Relaxed structures from a DFT study of a recoiling N atom in Si3N4; β-Si3N4 structure, on a threefold axis, bonded to 3 Si, 182-atom cell at 0 K, 50° from pointing at a bonded neighbour, on a line that passes 1.3 Å from the Si atom 1.1 Å ahead

They can include metastable forms, forms that only their symmetry keeps from distorting, and reference structures, such as a clean host or a free molecule. Many lattices were held, and may come from another functional. Learned potentials proposed many of the starting structures, and made any amorphous part.

A supercell after a recoil (104 N and 78 Si atoms), relaxed in r2SCAN:
182
Lattice="11.4032 6.5836 0 11.4032 -6.5836 2.9051 7.6021 0 -11.6204" pbc="T T T"
N 12.764 -0.229 -10.906
Si 10.013 1.155 -10.885
Si 12.989 1.488 -10.896
N 11.41 2.171 -10.89
N 16.196 2.158 -10.902
Si 18.753 3.885 -10.895
N 20.326 4.603 -10.889
N 14.055 -2.24 -9.484
Si 12.703 -1.177 -9.457
N 17.562 0.18 -9.458
N 11.326 -2.212 -9.439
N 18.928 -2.195 -9.352
Si 9.746 -1.525 -9.436
Si 17.316 -1.531 -9.441
Si 20.344 -1.18 -9.419
N 9.961 0.197 -9.437
N 13.83 1.92 -9.44
N 21.376 1.948 -9.44
Si 15.406 2.637 -9.434
Si 22.955 2.659 -9.442
N 15.194 4.356 -9.429
N 17.943 4.372 -9.443
Si 16.557 5.411 -9.44
N 16.337 -1.882 -8.053
Si 16.682 -5.063 -8.009
N 15.082 -4.418 -8.039
N 20.095 -4.312 -7.969
Si 14.833 -2.714 -8.02
Si 22.638 -2.696 -8.003
N 24.218 -2.021 -8.005
N 12.767 -0.241 -7.993
N 20.414 -0.235 -7.974
N 27.977 -0.211 -7.979
Si 17.597 1.069 -7.978
Si 25.129 1.115 -7.99
Si 10.009 1.155 -7.991
Si 12.988 1.478 -7.989
Si 20.556 1.49 -7.983
N 16.201 2.111 -7.972
N 18.956 2.139 -7.978
N 23.739 2.146 -7.982
N 11.409 2.167 -7.984
Si 18.741 3.859 -7.992
N 20.31 4.592 -7.992
N 16.576 6.37 -7.994
N 17.378 -4.513 -6.533
Si 19.668 -3.386 -6.535
N 18.026 -3.203 -6.534
N 14.056 -2.251 -6.532
N 11.319 -2.209 -6.532
N 21.965 -2.126 -6.529
Si 17.13 -1.672 -6.535
Si 25.006 -1.558 -6.529
Si 9.732 -1.532 -6.54
Si 12.7 -1.179 -6.533
Si 20.482 -1.201 -6.53
N 17.605 0.037 -6.534
N 9.919 0.195 -6.548
N 25.129 0.173 -6.528
N 13.806 1.927 -6.528
N 21.37 1.957 -6.532
Si 15.391 2.633 -6.53
Si 22.946 2.661 -6.529
N 15.192 4.354 -6.517
N 17.938 4.364 -6.544
Si 13.604 5.027 -6.506
Si 16.559 5.407 -6.541
Si 16.681 -5.064 -5.056
N 12.333 -4.44 -5.073
N 20.093 -4.309 -5.1
Si 22.638 -2.699 -5.055
N 8.901 -1.99 -5.088
N 24.216 -2.023 -5.054
N 5.181 -0.225 -5.091
N 12.75 -0.235 -5.076
N 20.416 -0.235 -5.087
Si 9.958 1.149 -5.098
Si 17.591 1.07 -5.09
Si 25.127 1.113 -5.066
Si 12.948 1.489 -5.081
Si 20.553 1.49 -5.082
N 16.192 2.107 -5.088
N 18.951 2.139 -5.098
N 8.56 2.178 -5.116
N 11.355 2.171 -5.087
Si 11.154 3.889 -5.078
Si 18.734 3.859 -5.09
N 12.747 4.574 -5.067
N 15.081 -4.42 -5.021
Si 14.832 -2.715 -5.046
N 16.337 -1.885 -5.018
Si 19.167 -3.909 -3.689
N 18.93 -2.192 -3.715
Si 7.765 2.659 -3.651
N 17.576 -4.614 -3.645
Si 11.548 -3.927 -3.614
N 11.318 -2.213 -3.622
N 14.051 -2.234 -3.583
N 21.769 -2.184 -3.633
Si 9.734 -1.533 -3.638
Si 17.317 -1.532 -3.632
Si 5.139 -1.181 -3.639
Si 12.693 -1.174 -3.611
Si 20.347 -1.179 -3.641
N 9.927 0.192 -3.647
N 17.557 0.178 -3.614
N 25.133 0.17 -3.609
N 13.789 1.934 -3.629
N 6.184 1.95 -3.634
N 21.37 1.951 -3.623
Si 15.377 2.635 -3.637
N 10.342 4.39 -3.629
N 15.164 4.358 -3.635
N 17.929 4.364 -3.64
Si 13.572 5.04 -3.616
Si 13.766 -5.453 -2.163
Si 16.753 -5.081 -2.18
N 12.362 -4.431 -2.162
N 15.154 -4.417 -2.163
Si 7.335 -2.703 -2.186
Si 14.92 -2.704 -2.161
N 8.91 -1.982 -2.181
N 16.507 -1.991 -2.172
N 5.166 -0.229 -2.188
N 12.742 -0.226 -2.162
N 20.37 -0.234 -2.183
Si 9.975 1.137 -2.192
Si 17.575 1.132 -2.173
Si 5.35 1.497 -2.18
Si 12.947 1.495 -2.175
Si 20.544 1.492 -2.174
N 8.583 2.166 -2.198
N 11.358 2.174 -2.184
N 16.174 2.151 -2.176
N 18.956 2.168 -2.179
Si 11.15 3.889 -2.177
N 12.733 4.593 -2.168
N 13.736 -6.398 -0.706
N 9.976 -4.634 -0.723
Si 11.558 -3.93 -0.704
N 6.522 -2.209 -0.741
N 11.341 -2.215 -0.702
N 14.128 -2.198 -0.705
N 18.956 -2.208 -0.749
Si 9.749 -1.536 -0.729
Si 17.361 -1.541 -0.732
Si 5.131 -1.179 -0.736
Si 12.725 -1.178 -0.71
Si 20.342 -1.174 -0.726
N 2.33 0.197 -0.709
N 9.942 0.187 -0.738
N 17.54 0.183 -0.722
N 6.208 1.938 -0.735
N 13.784 1.939 -0.723
Si 7.786 2.656 -0.737
Si 15.363 2.654 -0.726
N 10.35 4.391 -0.724
N 15.15 4.372 -0.726
Si 13.561 5.054 -0.716
Si 13.762 -5.437 0.743
N 15.158 -4.411 0.738
Si 7.32 -2.706 0.713
Si 14.952 -2.694 0.737
N 8.902 -1.985 0.718
N 16.544 -2.007 0.724
N 12.759 -0.236 0.744
N 20.382 -0.221 0.729
Si 9.986 1.132 0.717
Si 17.567 1.133 0.728
Si 12.949 1.489 0.731
Si 20.552 1.506 0.731
N 11.364 2.171 0.721
N 16.166 2.154 0.729
N 18.955 2.166 0.72
N 12.359 -4.411 0.759
N 9.973 -4.614 2.197
Si 11.565 -3.913 2.24
N 14.165 -2.183 2.196
N 18.99 -2.21 2.16
Si 17.401 -1.547 2.161
Si 20.361 -1.165 2.182
N 17.527 0.176 2.174

A supercell after a recoil (104 N and 78 Si atoms), relaxed in r2SCAN:
182
Lattice="11.4032 6.5836 0 11.4032 -6.5836 2.9051 7.6021 0 -11.6204" pbc="T T T"
Si 9.966 1.165 -10.893
Si 12.945 1.488 -10.923
N 16.168 2.133 -10.904
N 11.369 2.177 -10.903
Si 18.738 3.874 -10.866
N 20.304 4.601 -10.878
N 14.011 -2.196 -9.516
Si 17.306 -1.488 -9.478
Si 12.642 -1.162 -9.474
N 9.922 0.193 -9.452
N 17.58 0.203 -9.476
N 11.292 -2.224 -9.435
N 18.918 -2.164 -9.368
Si 9.716 -1.531 -9.429
Si 20.341 -1.168 -9.423
N 13.771 1.86 -9.446
N 21.384 1.92 -9.422
Si 15.35 2.543 -9.427
Si 22.962 2.648 -9.426
N 15.105 4.239 -9.392
N 17.919 4.282 -9.393
Si 16.482 5.223 -9.325
N 16.278 -1.766 -8.106
N 15.157 -4.269 -8.002
N 20.039 -4.303 -7.998
Si 22.599 -2.691 -7.999
Si 14.769 -2.601 -8.04
N 24.176 -2.001 -8.004
N 12.703 -0.257 -7.992
N 20.391 -0.263 -7.96
Si 17.598 1.057 -7.978
Si 9.939 1.157 -8.015
Si 25.247 1.16 -7.973
Si 12.918 1.457 -7.991
Si 20.564 1.457 -7.965
N 16.165 2.045 -7.964
N 11.345 2.162 -7.984
N 23.802 2.164 -7.978
Si 18.737 3.819 -7.953
N 20.288 4.582 -7.98
Si 16.878 -4.367 -7.895
N 18.966 2.108 -7.947
N 16.435 6.171 -7.892
N 27.907 -0.279 -7.744
N 17.273 -5.734 -7
N 17.748 -3.303 -6.762
Si 19.456 -3.434 -6.585
Si 17.08 -1.653 -6.569
N 9.877 0.193 -6.563
N 11.3 -2.227 -6.521
N 14.046 -2.209 -6.52
N 21.902 -2.144 -6.527
Si 24.967 -1.567 -6.524
Si 9.714 -1.542 -6.535
Si 20.412 -1.254 -6.524
Si 12.663 -1.178 -6.52
N 17.613 0.025 -6.537
N 25.155 0.163 -6.539
N 13.752 1.884 -6.533
N 21.398 1.912 -6.52
Si 15.345 2.559 -6.52
Si 22.97 2.644 -6.527
N 15.129 4.265 -6.457
N 17.915 4.296 -6.505
Si 13.569 5.004 -6.501
Si 16.504 5.292 -6.457
Si 16.701 -5.332 -5.262
N 19.986 -4.338 -5.165
N 15.169 -4.466 -5.143
N 12.378 -4.44 -5.07
Si 14.863 -2.756 -5.068
Si 22.584 -2.703 -5.054
N 8.892 -2.007 -5.081
N 24.161 -2.016 -5.051
N 5.15 -0.273 -5.068
N 20.367 -0.277 -5.079
N 12.706 -0.242 -5.063
Si 17.591 1.048 -5.083
Si 9.923 1.143 -5.109
Si 25.169 1.093 -5.079
Si 20.556 1.447 -5.078
Si 12.906 1.479 -5.073
N 16.169 2.054 -5.081
N 18.958 2.109 -5.08
N 8.524 2.172 -5.142
N 11.318 2.167 -5.077
Si 18.734 3.824 -5.064
Si 11.119 3.886 -5.061
N 12.709 4.576 -5.056
N 16.339 -1.867 -5.029
N 17.568 -4.763 -3.789
Si 19.106 -3.965 -3.724
N 18.885 -2.238 -3.739
N 9.899 0.19 -3.653
N 6.167 1.934 -3.696
Si 7.742 2.66 -3.668
Si 11.553 -3.947 -3.622
N 14.061 -2.27 -3.608
N 11.314 -2.231 -3.619
N 21.725 -2.207 -3.618
Si 9.73 -1.541 -3.639
Si 17.297 -1.536 -3.635
Si 5.123 -1.204 -3.616
Si 12.698 -1.198 -3.616
Si 20.303 -1.211 -3.622
N 17.564 0.165 -3.601
N 25.136 0.151 -3.617
N 13.762 1.929 -3.63
N 21.38 1.91 -3.625
Si 15.359 2.612 -3.634
N 15.147 4.336 -3.616
N 17.915 4.34 -3.627
N 10.318 4.391 -3.602
Si 13.556 5.026 -3.611
Si 16.743 -5.136 -2.264
Si 13.762 -5.472 -2.174
N 12.362 -4.444 -2.168
N 15.154 -4.441 -2.21
Si 7.329 -2.712 -2.179
Si 14.921 -2.728 -2.172
N 8.903 -1.989 -2.185
N 16.502 -2.003 -2.17
N 20.338 -0.255 -2.161
N 5.155 -0.228 -2.189
N 12.747 -0.24 -2.17
Si 9.95 1.143 -2.201
Si 17.571 1.128 -2.167
Si 5.348 1.498 -2.216
Si 12.928 1.489 -2.172
Si 20.538 1.471 -2.171
N 16.161 2.136 -2.172
N 8.558 2.181 -2.203
N 11.338 2.176 -2.175
N 18.953 2.161 -2.171
Si 11.13 3.894 -2.152
N 12.714 4.592 -2.16
N 9.941 0.191 -0.752
N 6.189 1.961 -0.754
N 13.736 -6.411 -0.713
N 9.965 -4.644 -0.722
Si 11.546 -3.937 -0.724
N 6.5 -2.204 -0.749
N 11.334 -2.219 -0.706
N 14.129 -2.21 -0.716
N 18.942 -2.204 -0.725
Si 9.743 -1.53 -0.744
Si 17.35 -1.534 -0.723
Si 5.105 -1.18 -0.743
Si 12.726 -1.187 -0.716
Si 20.328 -1.165 -0.675
N 2.305 0.201 -0.717
N 17.539 0.188 -0.712
N 13.771 1.936 -0.722
Si 15.349 2.65 -0.725
Si 7.773 2.686 -0.73
N 10.342 4.411 -0.687
N 15.128 4.367 -0.725
Si 13.539 5.055 -0.708
Si 13.769 -5.443 0.729
N 12.374 -4.408 0.726
N 15.158 -4.409 0.716
Si 7.3 -2.679 0.704
Si 14.952 -2.691 0.735
N 8.88 -1.953 0.699
N 16.541 -1.981 0.743
N 5.107 -0.223 0.693
N 12.765 -0.237 0.735
Si 9.982 1.14 0.7
Si 17.565 1.149 0.734
Si 12.949 1.486 0.736
N 11.364 2.168 0.718
N 16.154 2.153 0.731
N 18.939 2.196 0.727
N 20.391 -0.194 0.791
Si 20.534 1.536 0.754
N 9.973 -4.482 2.153
Si 11.592 -3.872 2.173
N 14.143 -2.191 2.186
N 19.002 -2.162 2.231
Si 17.4 -1.51 2.185
N 17.577 0.216 2.192
Si 20.383 -1.098 2.287

A supercell after a recoil (104 N and 78 Si atoms), relaxed in r2SCAN:
182
Lattice="11.4032 6.5836 0 11.4032 -6.5836 2.9051 7.6021 0 -11.6204" pbc="T T T"
N 12.734 -0.248 -10.88
Si 9.931 1.145 -10.876
Si 12.925 1.474 -10.877
N 16.147 2.142 -10.898
N 11.332 2.159 -10.883
Si 18.703 3.885 -10.889
N 20.299 4.577 -10.889
Si 17.342 -1.526 -9.452
Si 16.584 5.493 -9.47
N 11.322 -2.229 -9.428
N 14.111 -2.215 -9.433
N 18.936 -2.198 -9.373
Si 9.726 -1.548 -9.439
Si 12.704 -1.193 -9.431
Si 20.333 -1.179 -9.437
N 9.903 0.185 -9.434
N 17.535 0.187 -9.447
N 13.776 1.936 -9.439
N 21.38 1.913 -9.428
Si 22.964 2.637 -9.427
Si 15.364 2.673 -9.43
N 17.88 4.3 -9.431
N 15.161 4.366 -9.363
N 27.585 -0.453 -8.144
N 15.199 -4.418 -7.952
N 19.96 -4.347 -7.961
Si 14.904 -2.721 -7.983
Si 22.55 -2.708 -7.991
N 16.492 -1.962 -7.997
N 24.13 -2.006 -7.979
N 20.328 -0.257 -7.973
N 12.742 -0.235 -7.984
Si 9.962 1.138 -7.989
Si 17.569 1.126 -7.996
Si 25.228 1.099 -7.984
Si 12.944 1.49 -7.988
Si 20.538 1.48 -7.977
N 16.162 2.12 -7.974
N 11.35 2.166 -7.988
N 18.951 2.15 -7.968
N 23.812 2.154 -7.985
Si 18.711 3.869 -7.993
N 20.3 4.578 -7.987
Si 16.88 -4.89 -7.89
N 16.554 6.403 -7.949
N 28.864 0.175 -7.499
Si 19.245 -3.722 -6.497
N 11.332 -2.226 -6.534
N 14.113 -2.198 -6.532
N 21.74 -2.202 -6.535
Si 9.736 -1.55 -6.541
Si 24.99 -1.555 -6.523
Si 17.227 -1.527 -6.52
Si 12.706 -1.18 -6.533
Si 20.311 -1.224 -6.539
N 9.906 0.182 -6.543
N 17.561 0.152 -6.529
N 25.134 0.178 -6.519
N 13.774 1.937 -6.53
N 21.393 1.92 -6.536
Si 22.978 2.64 -6.539
Si 15.358 2.651 -6.533
N 15.146 4.366 -6.515
N 17.912 4.374 -6.532
Si 13.555 5.038 -6.531
Si 16.521 5.422 -6.533
N 17.578 -4.147 -6.418
Si 16.763 -5.028 -5.077
N 12.375 -4.425 -5.076
N 15.149 -4.4 -5.075
N 19.992 -4.365 -5.072
Si 14.896 -2.702 -5.071
Si 22.551 -2.703 -5.075
N 8.907 -2.001 -5.084
N 24.119 -1.992 -5.076
N 16.459 -1.917 -5.051
N 20.324 -0.255 -5.106
N 5.15 -0.234 -5.064
N 12.739 -0.238 -5.079
Si 9.954 1.127 -5.086
Si 17.571 1.13 -5.068
Si 25.178 1.124 -5.076
Si 12.931 1.487 -5.083
Si 20.539 1.482 -5.093
N 16.164 2.134 -5.081
N 8.556 2.157 -5.079
N 11.339 2.161 -5.093
N 18.95 2.161 -5.088
Si 11.132 3.877 -5.089
Si 18.724 3.882 -5.086
N 12.712 4.585 -5.081
N 18.923 -2.211 -3.709
N 17.57 -4.617 -3.597
Si 11.551 -3.944 -3.63
Si 19.147 -3.928 -3.618
N 11.327 -2.229 -3.623
N 14.101 -2.206 -3.62
N 21.722 -2.204 -3.635
Si 9.739 -1.549 -3.633
Si 17.335 -1.519 -3.613
Si 5.113 -1.192 -3.625
Si 12.702 -1.184 -3.624
Si 20.324 -1.187 -3.649
N 9.929 0.172 -3.639
N 17.542 0.193 -3.615
N 25.13 0.181 -3.619
N 6.153 1.941 -3.614
N 13.769 1.929 -3.628
N 21.373 1.92 -3.638
Si 7.739 2.64 -3.626
Si 15.35 2.639 -3.628
N 10.317 4.367 -3.644
N 15.135 4.353 -3.628
N 17.918 4.369 -3.628
Si 13.546 5.034 -3.626
Si 13.751 -5.457 -2.168
Si 16.726 -5.096 -2.163
N 12.35 -4.435 -2.17
N 15.135 -4.418 -2.171
Si 7.322 -2.703 -2.174
Si 14.918 -2.705 -2.173
N 8.903 -1.994 -2.178
N 16.5 -1.988 -2.177
N 5.131 -0.247 -2.173
N 12.738 -0.239 -2.172
N 20.346 -0.239 -2.208
Si 9.958 1.12 -2.186
Si 17.559 1.138 -2.163
Si 5.311 1.475 -2.171
Si 12.93 1.484 -2.175
Si 20.532 1.486 -2.179
N 8.546 2.118 -2.185
N 11.34 2.157 -2.194
N 16.157 2.154 -2.171
N 18.944 2.167 -2.173
Si 11.132 3.871 -2.19
N 12.709 4.584 -2.177
N 18.935 -2.225 -0.772
Si 20.325 -1.189 -0.765
N 10.309 4.349 -0.751
N 13.716 -6.406 -0.714
N 9.955 -4.653 -0.722
Si 11.533 -3.941 -0.721
N 6.51 -2.21 -0.72
N 11.324 -2.223 -0.704
N 14.103 -2.213 -0.725
Si 9.735 -1.541 -0.725
Si 17.342 -1.547 -0.725
Si 5.108 -1.189 -0.717
Si 12.709 -1.187 -0.721
N 2.281 0.192 -0.707
N 9.929 0.179 -0.729
N 17.523 0.178 -0.723
N 6.144 1.892 -0.717
N 13.765 1.933 -0.722
Si 7.719 2.594 -0.734
Si 15.341 2.653 -0.72
N 15.121 4.368 -0.719
Si 13.526 5.043 -0.715
Si 13.742 -5.456 0.737
N 12.354 -4.417 0.733
N 15.127 -4.424 0.734
Si 7.32 -2.712 0.732
Si 14.917 -2.709 0.723
N 8.897 -1.982 0.729
N 16.488 -1.994 0.714
N 20.353 -0.252 0.679
N 12.746 -0.239 0.732
Si 9.954 1.138 0.719
Si 17.544 1.122 0.732
Si 12.928 1.49 0.733
Si 20.522 1.478 0.747
N 11.341 2.164 0.724
N 16.155 2.159 0.727
N 18.931 2.157 0.74
N 18.877 -2.301 2.069
Si 20.267 -1.295 2.064
N 9.949 -4.54 2.158
Si 11.549 -3.912 2.178
N 14.125 -2.203 2.184
Si 17.329 -1.556 2.169
N 17.494 0.169 2.171

A supercell after a recoil (104 N and 78 Si atoms), relaxed in r2SCAN:
182
Lattice="11.4032 6.5836 0 11.4032 -6.5836 2.9051 7.6021 0 -11.6204" pbc="T T T"
N 12.726 -0.248 -10.892
Si 9.931 1.136 -10.896
Si 12.918 1.472 -10.9
N 16.14 2.136 -10.887
N 11.324 2.159 -10.893
Si 18.698 3.889 -10.887
N 20.297 4.579 -10.884
Si 17.363 -1.539 -9.458
N 11.332 -2.227 -9.432
N 14.13 -2.194 -9.434
N 18.984 -2.141 -9.381
Si 9.735 -1.553 -9.442
Si 12.713 -1.189 -9.436
Si 20.37 -1.141 -9.445
N 9.892 0.182 -9.446
N 17.535 0.186 -9.442
N 13.743 1.879 -9.438
N 21.382 1.931 -9.429
Si 15.32 2.571 -9.423
Si 22.973 2.639 -9.429
N 17.902 4.337 -9.402
N 15.061 4.253 -9.3
Si 16.448 5.262 -9.309
N 28.839 0.115 -8.382
Si 16.868 -4.923 -8.092
N 15.196 -4.431 -8.005
N 19.947 -4.367 -8.003
Si 14.932 -2.723 -7.993
Si 22.541 -2.71 -7.998
N 16.536 -1.993 -7.987
N 24.12 -2.009 -7.986
N 12.729 -0.247 -7.979
N 20.36 -0.233 -7.971
Si 9.949 1.123 -7.995
Si 17.573 1.118 -7.992
Si 25.224 1.089 -7.982
Si 12.915 1.472 -7.982
Si 20.544 1.502 -7.978
N 16.151 2.096 -7.968
N 23.811 2.15 -7.984
N 11.326 2.157 -7.988
N 18.95 2.155 -7.962
Si 18.734 3.871 -7.968
N 20.316 4.575 -7.981
N 16.56 6.333 -7.943
N 27.522 -0.501 -7.809
N 17.562 -4.486 -6.516
Si 19.17 -3.894 -6.535
N 11.341 -2.231 -6.528
N 14.133 -2.209 -6.541
N 21.702 -2.221 -6.536
Si 9.748 -1.554 -6.533
Si 24.926 -1.569 -6.514
Si 17.323 -1.542 -6.533
Si 12.721 -1.193 -6.532
Si 20.323 -1.188 -6.539
N 9.903 0.177 -6.544
N 17.57 0.155 -6.526
N 25.088 0.157 -6.513
N 13.757 1.937 -6.536
N 21.39 1.93 -6.532
Si 15.345 2.637 -6.53
Si 22.98 2.638 -6.54
N 15.137 4.355 -6.501
N 17.92 4.364 -6.515
Si 13.538 5.028 -6.52
Si 16.524 5.397 -6.492
Si 16.731 -5.103 -5.1
N 12.372 -4.426 -5.078
N 15.139 -4.435 -5.095
N 19.962 -4.397 -5.091
Si 14.925 -2.725 -5.089
Si 22.515 -2.716 -5.063
N 8.914 -2.005 -5.079
N 16.52 -1.997 -5.085
N 24.077 -1.995 -5.059
N 20.326 -0.256 -5.091
N 5.148 -0.234 -5.055
N 12.748 -0.24 -5.084
Si 9.947 1.127 -5.087
Si 17.567 1.127 -5.069
Si 25.154 1.109 -5.077
Si 12.923 1.488 -5.081
Si 20.539 1.485 -5.092
N 8.547 2.15 -5.091
N 16.158 2.132 -5.082
N 11.331 2.162 -5.088
N 18.948 2.158 -5.08
Si 11.116 3.879 -5.066
Si 18.733 3.877 -5.069
N 12.7 4.583 -5.07
N 18.927 -2.224 -3.702
N 17.561 -4.654 -3.635
Si 11.552 -3.939 -3.635
Si 19.134 -3.942 -3.629
N 11.338 -2.224 -3.623
N 14.129 -2.205 -3.64
N 21.704 -2.218 -3.619
Si 9.747 -1.545 -3.629
Si 17.341 -1.538 -3.624
Si 5.112 -1.187 -3.612
Si 12.721 -1.186 -3.631
Si 20.316 -1.193 -3.626
N 9.928 0.176 -3.639
N 17.528 0.179 -3.623
N 25.125 0.17 -3.619
N 6.16 1.946 -3.629
N 13.766 1.937 -3.634
N 21.377 1.92 -3.646
Si 15.347 2.643 -3.627
Si 7.746 2.65 -3.629
N 10.304 4.375 -3.623
N 15.131 4.359 -3.62
N 17.917 4.373 -3.623
Si 13.535 5.035 -3.617
Si 13.755 -5.459 -2.174
Si 16.73 -5.096 -2.172
N 12.364 -4.425 -2.184
N 15.139 -4.421 -2.182
Si 7.326 -2.702 -2.172
Si 14.927 -2.706 -2.181
N 8.908 -1.99 -2.178
N 16.511 -1.999 -2.182
N 5.137 -0.233 -2.17
N 12.758 -0.236 -2.181
N 20.341 -0.239 -2.191
Si 9.955 1.13 -2.186
Si 17.557 1.133 -2.17
Si 5.333 1.492 -2.172
Si 12.929 1.492 -2.179
Si 20.532 1.483 -2.193
N 8.547 2.13 -2.187
N 11.341 2.159 -2.193
N 16.156 2.153 -2.175
N 18.942 2.166 -2.187
Si 11.103 3.872 -2.162
N 12.691 4.589 -2.17
N 9.968 -4.63 -0.764
N 18.936 -2.219 -0.766
N 13.72 -6.405 -0.719
Si 11.546 -3.925 -0.741
N 6.508 -2.201 -0.727
N 11.335 -2.208 -0.707
N 14.12 -2.205 -0.731
Si 9.743 -1.526 -0.729
Si 17.348 -1.544 -0.726
Si 5.103 -1.187 -0.723
Si 12.725 -1.176 -0.726
Si 20.313 -1.17 -0.716
N 2.294 0.189 -0.722
N 9.943 0.191 -0.731
N 17.521 0.181 -0.727
N 6.162 1.934 -0.718
N 13.763 1.95 -0.728
Si 7.75 2.669 -0.733
Si 15.344 2.655 -0.723
N 10.27 4.295 -0.724
N 15.119 4.369 -0.724
Si 13.521 5.04 -0.717
Si 13.758 -5.45 0.727
N 12.378 -4.4 0.709
N 15.143 -4.417 0.73
Si 7.327 -2.689 0.723
Si 14.938 -2.7 0.718
N 16.51 -1.993 0.72
N 8.893 -1.941 0.716
N 12.778 -0.217 0.721
N 20.339 -0.2 0.704
Si 9.954 1.138 0.724
Si 17.559 1.13 0.727
Si 12.932 1.51 0.728
Si 20.537 1.529 0.702
N 11.34 2.168 0.744
N 16.159 2.158 0.725
N 18.932 2.182 0.709
N 9.937 -4.294 2.041
Si 11.577 -3.844 2.131
N 18.946 -2.225 2.1
N 14.137 -2.194 2.176
Si 17.376 -1.555 2.171
Si 20.372 -1.103 2.234
N 17.514 0.177 2.17
